Relaxed structures: P6/mmm ZrB2(10-11) on R-3m CuGaO2(01-12)

5 cells of ZrB2(10-11) on 4 of CuGaO2(01-12), with [01-1-1] along [20-2-1]; the film is strained by +2.3% and −2.5% in the plane and +0.1% along its normal. The learned potential PET-MAD placed the film on the substrate, for up to three pairs of terminations. DFT then relaxed up to 6 Å on each side of the interface, with the rest of the substrate held and the rest of the film rigid, and the same atoms of each slab alone.

The interface (60 B, 36 Cu, 36 Ga, 72 O and 30 Zr atoms), relaxed in r2SCAN+rVV10:
234
Lattice="2.96 5.9763 0 -8.8799 5.9763 0 0 0 48" pbc="T T F"
O -0.001 1.852 7.126
O -5.921 7.828 7.126
O -2.961 7.828 7.126
O -0.001 7.828 7.126
Cu 0.001 0.082 7.695
Ga -1.481 2.864 7.713
Cu -5.919 6.058 7.695
Cu -2.959 6.058 7.695
Cu 0.001 6.058 7.695
Ga -7.401 8.841 7.713
Ga -4.441 8.841 7.713
Ga -1.481 8.841 7.713
O -5.919 4.229 8.08
O -2.959 4.229 8.08
O 0.001 4.229 8.08
O -5.919 10.205 8.08
O -1.479 2.615 9.63
O -7.399 8.591 9.63
O -4.439 8.591 9.63
O -1.479 8.591 9.63
Ga -2.96 3.848 10.064
Ga 0 3.848 10.064
Cu -7.397 6.814 10.13
Cu -4.437 6.814 10.13
Cu -1.477 6.814 10.13
Cu 1.483 6.814 10.13
Ga -5.92 9.824 10.064
Ga -2.96 9.824 10.064
O -7.399 5.037 10.604
O -4.439 5.037 10.604
O -1.479 5.037 10.604
O 1.481 5.037 10.604
O -2.96 3.352 12.003
O 0 3.352 12.003
O -5.92 9.328 12.003
O -2.96 9.328 12.003
Cu 0 1.578 12.532
Ga -4.44 4.566 12.532
Ga -1.48 4.566 12.532
Ga 1.48 4.566 12.532
Cu -5.92 7.554 12.532
Cu -2.96 7.554 12.532
Cu 0 7.554 12.532
Ga -4.44 10.543 12.532
O -5.92 5.78 13.061
O -2.96 5.78 13.061
O 0 5.78 13.061
O -5.92 11.757 13.061
O -4.44 4.085 14.459
O -1.48 4.085 14.459
O 1.48 4.085 14.459
O -4.44 10.061 14.459
Cu -1.48 2.311 14.988
Ga -5.92 5.299 14.988
Ga -2.96 5.299 14.988
Ga 0 5.299 14.988
Cu -7.4 8.287 14.988
Cu -4.44 8.287 14.988
Cu -1.48 8.287 14.988
Ga -5.92 11.276 14.988
O -7.4 6.513 15.518
O -4.44 6.513 15.518
O -1.48 6.513 15.518
O 1.48 6.513 15.518
O -5.92 4.818 16.915
O -2.96 4.818 16.915
O 0 4.818 16.915
O -5.92 10.794 16.915
Cu -2.96 3.044 17.445
Cu 0 3.044 17.445
Ga -7.4 6.032 17.445
Ga -4.44 6.032 17.445
Ga -1.48 6.032 17.445
Ga 1.48 6.032 17.445
Cu -5.92 9.021 17.445
Cu -2.96 9.021 17.445
O 0 1.27 17.974
O -5.92 7.247 17.974
O -2.96 7.247 17.974
O 0 7.247 17.974
O -7.4 5.551 19.372
O -4.44 5.551 19.372
O -1.48 5.551 19.372
O 1.48 5.551 19.372
Ga 0 0.789 19.901
Cu -4.44 3.777 19.901
Cu -1.48 3.777 19.901
Cu 1.48 3.777 19.901
Ga -5.92 6.765 19.901
Ga -2.96 6.765 19.901
Ga 0 6.765 19.901
Cu -4.44 9.754 19.901
O -1.48 2.003 20.43
O -7.4 7.98 20.43
O -4.44 7.979 20.43
O -1.48 7.979 20.43
O 0 0.308 21.828
O -5.92 6.284 21.828
O -2.96 6.284 21.828
O 0 6.284 21.828
Ga -1.48 1.522 22.358
Cu -5.92 4.51 22.358
Cu -2.96 4.51 22.358
Cu 0 4.51 22.358
Ga -7.4 7.498 22.358
Ga -4.44 7.498 22.358
Ga -1.48 7.498 22.358
Cu -5.92 10.486 22.358
O -2.95 2.748 22.856
O 0.01 2.732 22.87
O -5.931 8.709 22.893
O -2.974 8.712 22.887
O -1.486 1.074 24.277
O -7.421 6.993 24.32
O -4.46 7.016 24.277
O -1.436 7.057 24.256
Cu -4.487 5.235 24.711
Cu -1.398 5.281 24.72
Ga -0.032 2.282 24.791
Ga -2.944 2.392 24.78
Cu 1.478 5.269 24.759
Ga -5.934 8.205 24.82
Ga -2.949 8.209 24.81
Cu -7.456 5.207 24.889
O -4.484 3.506 25.299
O -1.437 3.544 25.292
O 1.483 3.488 25.279
O -4.489 9.389 25.418
O -2.875 7.612 26.644
O -2.893 1.968 26.673
O -0.043 1.833 26.75
O -6.047 7.76 26.835
Cu 0.061 6.152 26.938
Cu 2.762 5.957 27.137
Ga 1.35 3.095 27.151
Ga -4.413 3.072 27.261
Ga -4.373 8.609 27.299
Ga -1.492 3.202 27.407
O -3.016 4.429 27.635
O 0 4.477 27.576
Cu -6.6 6.059 27.846
O -3.076 9.947 27.785
O -6.343 10.242 28.043
Cu -2.382 6.417 28.142
B -0.948 7.811 29.53
B -6.695 10.208 29.503
B -0.971 2.966 29.585
Zr -0.11 5.413 29.718
B -6.84 5.479 29.729
B -3.898 6.67 29.664
Zr -0.033 0.721 29.835
Zr -3.063 4.251 29.77
Zr -5.964 7.861 29.901
Zr -3.041 9.094 29.853
B 0.764 3.075 30.131
B -2.244 1.855 30.173
B -2.225 6.707 30.224
B -5.159 5.549 30.284
B -5.119 10.306 30.32
B -1.817 5.613 31.628
B 1.112 6.808 31.632
B -7.738 8.039 31.645
B -4.76 4.436 31.675
B -4.759 9.235 31.701
Zr -0.993 3.262 31.993
Zr 1.968 4.471 32.001
Zr -0.997 8.045 32.026
Zr -6.894 5.683 32.088
Zr -3.942 6.868 32.074
B -0.173 0.908 32.346
B -0.16 5.675 32.333
B -3.113 4.493 32.377
B -6.078 8.1 32.383
B -3.108 9.288 32.4
B -2.734 3.457 33.833
B 0.221 4.652 33.822
B -8.667 5.849 33.834
B -2.732 8.247 33.85
B -5.698 7.055 33.851
Zr 1.047 2.295 34.191
Zr -4.861 4.682 34.208
Zr -1.906 5.872 34.191
Zr 1.05 7.071 34.185
Zr -4.87 9.466 34.206
B -1.081 3.523 34.561
B 1.879 4.718 34.561
B -7 5.913 34.561
B -4.04 7.109 34.561
B -1.081 8.304 34.561
B -0.704 2.486 36.005
B -6.624 4.876 36.005
B -3.664 6.072 36.005
B -0.704 7.267 36.005
B -6.624 9.657 36.005
Zr -2.837 3.721 36.362
Zr 0.123 4.916 36.362
Zr -8.758 6.112 36.362
Zr -5.797 7.307 36.362
Zr -2.837 8.502 36.362
B -2.006 1.36 36.717
B 0.954 2.555 36.717
B -4.966 4.945 36.717
B -2.006 6.141 36.717
B -4.966 9.726 36.717
B -4.592 3.904 38.183
B -1.632 5.099 38.183
B 1.328 6.295 38.183
B -7.552 7.49 38.183
B -4.592 8.685 38.183
Zr -0.802 2.737 38.496
Zr -6.722 5.127 38.496
Zr -3.762 6.323 38.496
Zr -0.802 7.518 38.496
Zr -6.722 9.908 38.496
B 0.03 0.381 38.891
B -2.93 3.967 38.891
B 0.03 5.162 38.891
B -5.89 7.553 38.891
B -2.93 8.748 38.891
B -2.549 2.894 40.428
B 0.411 4.09 40.428
B -5.509 6.48 40.428
B -2.549 7.676 40.428
B -5.509 11.261 40.428
Zr -4.678 4.139 40.673
Zr -1.718 5.334 40.673
Zr 1.242 6.529 40.673
Zr -7.638 7.724 40.673
Zr -4.678 8.92 40.673
B -0.867 2.923 40.921
B -6.787 5.314 40.921
B -3.827 6.509 40.921
B -0.867 7.704 40.921
B -6.787 10.095 40.921

The strained slab of P6/mmm ZrB2(10-11) alone (60 B and 30 Zr atoms), relaxed in r2SCAN+rVV10:
90
Lattice="2.96 5.9763 0 -8.8799 5.9763 0 0 0 25.6" pbc="T T F"
B -0.947 3.152 7.162
B 2.013 4.347 7.162
B -6.866 5.543 7.162
B -3.907 6.738 7.162
B -0.947 7.933 7.162
Zr -0.093 0.703 7.355
Zr -3.053 4.289 7.355
Zr -0.093 5.484 7.355
Zr -6.013 7.874 7.355
Zr -3.053 9.07 7.355
B -2.228 1.978 7.691
B 0.731 3.173 7.691
B -5.188 5.564 7.691
B -2.228 6.759 7.691
B -5.188 10.345 7.691
B -4.794 4.469 9.155
B -1.834 5.665 9.155
B 1.126 6.86 9.155
B -7.754 8.055 9.155
B -4.794 9.25 9.155
Zr -1 3.307 9.579
Zr 1.96 4.502 9.579
Zr -6.92 5.697 9.579
Zr -3.96 6.892 9.579
Zr -1 8.088 9.579
B -0.174 0.939 9.875
B -3.134 4.525 9.875
B -0.174 5.72 9.875
B -6.093 8.11 9.875
B -3.134 9.306 9.875
B -2.754 3.487 11.358
B 0.206 4.683 11.358
B -8.674 5.878 11.358
B -5.714 7.073 11.358
B -2.754 8.268 11.358
Zr 1.039 2.315 11.715
Zr -4.881 4.705 11.715
Zr -1.921 5.901 11.715
Zr 1.039 7.096 11.715
Zr -4.881 9.486 11.715
B -1.095 3.546 12.08
B 1.865 4.741 12.08
B -7.015 5.937 12.08
B -4.055 7.132 12.08
B -1.095 8.327 12.08
B -0.718 2.509 13.524
B -6.638 4.899 13.524
B -3.678 6.095 13.524
B -0.718 7.29 13.524
B -6.638 9.681 13.524
Zr -2.852 3.744 13.881
Zr 0.108 4.939 13.881
Zr -8.772 6.135 13.881
Zr -5.812 7.33 13.881
Zr -2.852 8.525 13.881
B -2.02 1.383 14.236
B 0.94 2.578 14.236
B -4.98 4.968 14.236
B -2.02 6.164 14.236
B -4.98 9.749 14.236
B -4.606 3.927 15.702
B -1.646 5.122 15.702
B 1.314 6.318 15.702
B -7.566 7.513 15.702
B -4.606 8.708 15.702
Zr -0.816 2.76 16.015
Zr -6.736 5.151 16.015
Zr -3.776 6.346 16.015
Zr -0.816 7.541 16.015
Zr -6.736 9.932 16.015
B 0.015 0.404 16.41
B -2.945 3.99 16.41
B 0.015 5.185 16.41
B -5.905 7.576 16.41
B -2.945 8.771 16.41
B -2.563 2.918 17.947
B 0.397 4.113 17.947
B -5.523 6.503 17.947
B -2.563 7.699 17.947
B -5.523 11.284 17.947
Zr -4.692 4.162 18.192
Zr -1.732 5.357 18.192
Zr 1.228 6.552 18.192
Zr -7.652 7.748 18.192
Zr -4.692 8.943 18.192
B -0.881 2.946 18.44
B -6.801 5.337 18.44
B -3.841 6.532 18.44
B -0.881 7.727 18.44
B -6.801 10.118 18.44
